Relaxed structures from a DFT study of HCl adsorbed on Si(100)-(2×1), with one Cl on each dimer atom

They can include metastable forms and reference structures, such as a clean host or a free molecule. Learned potentials proposed many of the starting structures, and made any amorphous part.

A slab (Cl9H17Si56), relaxed in r2SCAN+rVV10 with the first 32 atoms held:
82
Lattice="10.8715 0 0 0 10.8715 0 0 0 28" pbc="T T F"
H 0.805 0.805 5.004
H 6.24 0.804 5
H 1.913 1.913 5.004
H 7.35 1.914 5
H 3.523 3.523 5.004
H 8.958 3.522 5
H 4.63 4.63 5.004
H 10.068 4.632 5
H 0.804 6.24 5
H 6.241 6.241 5.004
H 7.348 7.348 5.004
H 1.914 7.35 5
H 3.522 8.958 5
H 8.959 8.959 5.004
H 4.632 10.068 5
H 10.066 10.066 5.004
Si 0 0 5.927
Si 5.436 0 5.927
Si 2.718 2.718 5.927
Si 8.154 2.718 5.927
Si 0 5.436 5.927
Si 5.436 5.436 5.927
Si 2.718 8.154 5.927
Si 8.154 8.154 5.927
Si 4.077 1.359 7.286
Si 9.513 1.359 7.286
Si 1.359 4.077 7.286
Si 6.795 4.077 7.286
Si 4.077 6.795 7.286
Si 9.513 6.795 7.286
Si 1.359 9.513 7.286
Si 6.795 9.513 7.286
Si 8.132 0.022 8.643
Si 5.458 2.696 8.643
Si 10.85 2.74 8.643
Si 8.175 5.414 8.643
Si 2.696 5.458 8.643
Si 0.022 8.132 8.643
Si 5.414 8.176 8.643
Si 2.74 10.85 8.643
Si 1.359 1.359 9.922
Si 4.077 4.077 9.922
Si 6.794 6.795 9.923
Si 9.513 9.513 9.922
Si 6.795 1.359 10.077
Si 9.513 4.077 10.077
Si 1.359 6.795 10.077
Si 4.077 9.513 10.077
Si 0 0 11.244
Si 2.719 2.716 11.243
Si 5.436 5.435 11.246
Si 8.154 8.153 11.244
Si 5.436 0 11.474
Si 8.155 2.717 11.474
Si 0 5.436 11.473
Si 2.717 8.155 11.473
Si 9.579 1.294 12.726
Si 4.011 1.423 12.726
Si 1.423 4.009 12.721
Si 6.731 4.142 12.726
Si 4.142 6.732 12.726
Si 9.449 6.861 12.725
Si 6.863 9.449 12.725
Si 1.293 9.58 12.725
Si 2.216 0.503 13.941
Si 0.505 2.214 13.94
Si 4.935 3.219 13.939
Si 3.223 4.928 13.93
Si 7.654 5.938 13.939
Si 5.944 7.649 13.933
Si 10.37 8.657 13.94
Si 8.659 10.368 13.941
Cl 2.711 0.003 15.874
Cl 0.012 2.717 15.873
Cl 5.423 2.731 15.877
Cl 2.715 5.415 15.871
Cl 8.147 5.449 15.874
Cl 5.46 8.149 15.877
Cl 0.002 8.162 15.872
Cl 8.161 10.867 15.874
H 3.114 7.819 17.308
Cl 2.732 8.142 18.49

A slab (Cl9H17Si56), relaxed in r2SCAN+rVV10 with the first 32 atoms held:
82
Lattice="10.8715 0 0 0 10.8715 0 0 0 28" pbc="T T F"
H 0.805 0.805 5.004
H 6.24 0.804 5
H 1.913 1.913 5.004
H 7.35 1.914 5
H 3.523 3.523 5.004
H 8.958 3.522 5
H 4.63 4.63 5.004
H 10.068 4.632 5
H 0.804 6.24 5
H 6.241 6.241 5.004
H 7.348 7.348 5.004
H 1.914 7.35 5
H 3.522 8.958 5
H 8.959 8.959 5.004
H 4.632 10.068 5
H 10.066 10.066 5.004
Si 0 0 5.927
Si 5.436 0 5.927
Si 2.718 2.718 5.927
Si 8.154 2.718 5.927
Si 0 5.436 5.927
Si 5.436 5.436 5.927
Si 2.718 8.154 5.927
Si 8.154 8.154 5.927
Si 4.077 1.359 7.286
Si 9.513 1.359 7.286
Si 1.359 4.077 7.286
Si 6.795 4.077 7.286
Si 4.077 6.795 7.286
Si 9.513 6.795 7.286
Si 1.359 9.513 7.286
Si 6.795 9.513 7.286
Si 8.132 0.022 8.643
Si 5.458 2.696 8.643
Si 10.85 2.74 8.643
Si 8.175 5.414 8.643
Si 2.696 5.458 8.643
Si 0.022 8.132 8.643
Si 5.414 8.176 8.643
Si 2.74 10.85 8.643
Si 1.359 1.359 9.922
Si 4.077 4.077 9.922
Si 6.795 6.795 9.922
Si 9.513 9.513 9.922
Si 6.795 1.359 10.077
Si 9.513 4.077 10.077
Si 1.36 6.795 10.077
Si 4.077 9.513 10.077
Si 0 0 11.244
Si 2.719 2.717 11.245
Si 5.436 5.436 11.244
Si 8.153 8.155 11.243
Si 5.437 0 11.475
Si 8.154 2.718 11.474
Si -0.001 5.437 11.472
Si 2.718 8.154 11.474
Si 9.577 1.292 12.725
Si 4.012 1.424 12.726
Si 1.425 4.013 12.723
Si 6.73 4.143 12.725
Si 4.144 6.731 12.725
Si 9.447 6.862 12.722
Si 6.861 9.447 12.726
Si 1.294 9.578 12.725
Si 2.216 0.502 13.939
Si 0.505 2.213 13.933
Si 4.934 3.221 13.939
Si 3.224 4.932 13.933
Si 7.652 5.939 13.938
Si 5.941 7.65 13.94
Si 10.369 8.656 13.938
Si 8.658 10.367 13.94
Cl 2.707 0.008 15.874
Cl 0.007 2.706 15.874
Cl 5.429 2.729 15.874
Cl 2.73 5.43 15.874
Cl 8.159 5.446 15.871
Cl 5.443 8.144 15.874
Cl 10.862 8.15 15.871
Cl 8.164 10.865 15.874
H 0.215 5.197 17.224
Cl 10.865 5.461 18.458
